Relaxed surfaces of Sc2BiTe (P63/mmc)

Miller indices refer to the conventional cell with roughly a = 4.2 Å, c = 13.7 Å. A slab's termination, or an adsorbate's site, needn't be the most stable one. Unless it was free, the lattice is the bulk crystal's, which may come from another functional.

A (10-10) slab (6 Bi, 12 Sc and 6 Te atoms), relaxed in r2SCAN:
24
Lattice="4.2069 0 0 0 13.8328 0 0 0 27.0443" pbc="T T F"
Bi 2.103 10.375 7.469
Sc 0 8.77 8.849
Sc 0 11.979 8.849
Te 2.103 0.025 9.802
Te 2.103 6.891 9.802
Sc 0 1.534 11.203
Sc 0 5.382 11.203
Bi 0 10.375 11.292
Bi 2.103 3.458 12.106
Sc 2.103 8.597 12.402
Sc 2.103 12.152 12.402
Te 0 0 13.522
Te 0 6.916 13.522
Sc 2.103 1.681 14.643
Sc 2.103 5.236 14.643
Bi 2.103 10.375 14.938
Bi 0 3.458 15.752
Sc 0 8.451 15.841
Sc 0 12.298 15.841
Te 2.103 6.942 17.242
Te 2.103 13.807 17.242
Sc 0 1.854 18.195
Sc 0 5.063 18.195
Bi 2.103 3.458 19.575

A (10-11) slab (12 Bi, 24 Sc and 12 Te atoms), relaxed in r2SCAN:
48
Lattice="8.4138 0 0 2.1035 14.3046 0 0 0 25.4695" pbc="T T F"
Te 0.028 0.159 7.399
Bi 4.246 10.549 7.688
Bi 8.384 10.567 7.684
Sc 2.089 8.741 8.694
Sc 6.335 8.677 8.719
Te 8.428 6.615 9.098
Sc 2.116 12.019 9.123
Te 4.198 6.714 9.167
Sc 1.829 1.119 9.34
Sc 6.596 1.125 9.305
Sc 6.307 11.77 9.421
Sc 2.169 4.873 10.103
Sc 6.246 4.868 10.102
Bi 4.213 2.679 10.228
Bi 8.412 2.889 10.652
Te 4.203 13.169 11.009
Te 8.423 13.194 10.964
Bi 2.114 9.769 11.398
Bi 6.301 9.673 11.484
Sc 8.451 7.658 11.964
Sc 4.175 7.706 12.147
Sc 4.226 0.455 12.372
Sc 8.399 0.405 12.455
Te 2.105 5.742 12.743
Te 6.309 5.779 12.726
Sc 8.428 11.116 13.015
Sc 4.187 11.066 13.097
Sc 4.239 3.815 13.322
Sc 8.377 3.862 13.505
Bi 2.113 1.848 13.986
Bi 6.299 1.752 14.071
Te 2.095 12.632 14.506
Te 6.314 12.656 14.461
Bi 8.416 8.632 14.818
Bi 4.201 8.842 15.242
Sc 6.245 6.648 15.366
Sc 2.168 6.652 15.367
Sc 4.21 14.056 16.048
Sc 6.585 10.402 16.129
Sc 1.818 10.396 16.165
Te 4.216 4.807 16.303
Sc 8.401 13.806 16.347
Te 8.4 4.906 16.371
Sc 2.079 2.844 16.75
Sc 6.324 2.779 16.775
Bi 4.167 0.972 17.781
Bi 8.444 0.953 17.785
Te 8.385 11.362 18.07

A (11-28) slab (16 Bi, 32 Sc and 16 Te atoms), relaxed in r2SCAN:
64
Lattice="7.2866 0 0 0 21.7834 0 0 0 24.2829" pbc="T T F"
Bi 2.185 6.641 7.203
Bi 5.101 17.532 7.203
Te 7.242 1.142 7.337
Te 0.045 12.034 7.337
Sc 0.968 3.918 7.702
Sc 6.319 14.809 7.702
Sc 1.31 9.348 7.876
Sc 5.977 20.24 7.876
Bi 5.84 5.032 8.658
Te 3.701 10.474 8.714
Bi 1.447 15.923 8.658
Te 3.585 21.366 8.714
Sc 5.032 2.132 8.988
Sc 4.421 7.605 8.954
Sc 2.255 13.024 8.988
Sc 2.866 18.497 8.954
Sc 1.188 0.667 10.042
Sc 1.159 6.166 10.018
Sc 6.098 11.558 10.042
Sc 6.128 17.057 10.018
Bi 2.47 3.367 10.109
Te 7.04 8.757 10.133
Bi 4.817 14.259 10.109
Te 0.247 19.649 10.133
Sc 2.279 9.843 11.371
Sc 5.008 20.734 11.371
Sc 4.886 4.5 11.458
Sc 2.4 15.392 11.458
Bi 6.153 1.733 11.605
Te 3.538 7.16 11.6
Bi 1.133 12.625 11.605
Te 3.749 18.051 11.6
Bi 2.51 0.069 12.678
Te 0.105 5.534 12.683
Bi 4.777 10.96 12.678
Te 7.181 16.425 12.683
Sc 6.044 8.193 12.825
Sc 1.243 19.085 12.825
Sc 1.365 2.851 12.912
Sc 5.922 13.743 12.912
Sc 4.832 1.135 14.241
Te 3.89 3.936 14.15
Bi 1.173 9.326 14.174
Sc 2.455 12.027 14.241
Te 3.397 14.828 14.15
Bi 6.113 20.218 14.174
Sc 2.485 6.528 14.265
Sc 4.802 17.419 14.265
Sc 6.509 5.089 15.329
Sc 5.898 10.561 15.295
Sc 0.778 15.98 15.329
Sc 1.389 21.453 15.295
Te 7.229 2.219 15.569
Bi 5.09 7.662 15.625
Te 0.058 13.111 15.569
Bi 2.196 18.553 15.625
Sc 2.333 3.345 16.406
Sc 4.953 14.237 16.406
Sc 2.675 8.776 16.581
Sc 4.611 19.667 16.581
Te 3.599 0.66 16.946
Te 3.688 11.551 16.946
Bi 1.458 6.053 17.08
Bi 5.829 16.944 17.08

A (20-21) slab (12 Bi, 24 Sc and 12 Te atoms), relaxed in r2SCAN with the first 21 atoms held:
48
Lattice="4.2069 0 0 2.1035 27.9045 0 0 0 27.8434" pbc="T T F"
Sc 4.207 14.773 11.737
Sc 2.103 7.758 12.038
Te 2.103 26.953 12.116
Sc 4.207 18.244 12.194
Sc 2.103 11.228 12.495
Bi 4.207 23.366 12.868
Te 4.207 5.906 13.019
Bi 2.103 16.35 13.169
Sc 2.103 0.583 13.543
Sc 2.103 21.472 13.844
Te 4.207 12.763 13.922
Sc 2.103 4.054 14
Sc 2.103 24.943 14.301
Bi 2.103 9.176 14.674
Te 4.207 19.62 14.825
Bi 4.207 2.16 14.975
Sc 2.103 14.298 15.349
Sc 4.207 7.282 15.65
Te 4.207 26.477 15.728
Sc 2.103 17.768 15.806
Sc 4.207 10.753 16.107
Bi 2.103 10.159 7.398
Sc 4.207 8.37 8.54
Sc 4.207 11.582 8.963
Bi 2.103 23.882 9.129
Te 2.103 6.361 9.275
Sc 4.207 0.896 10.096
Te 2.103 13.346 10.196
Sc 4.207 22.094 10.278
Sc 4.207 4.692 10.5
Sc 4.207 25.385 10.615
Bi 4.207 9.651 11.15
Te 2.103 20.055 11.072
Bi 2.103 2.645 11.177
Bi 2.103 22.848 16.595
Bi 4.207 15.875 16.694
Te 2.103 5.525 16.76
Sc 4.207 20.854 17.33
Sc 4.207 0.142 17.398
Sc 4.207 3.523 17.521
Te 2.103 12.178 17.646
Sc 4.207 24.65 17.877
Te 2.103 19.166 18.563
Bi 2.103 1.791 18.686
Sc 4.207 13.941 18.878
Sc 4.207 17.154 19.307
Te 2.103 25.868 19.345
Bi 2.103 15.366 20.442
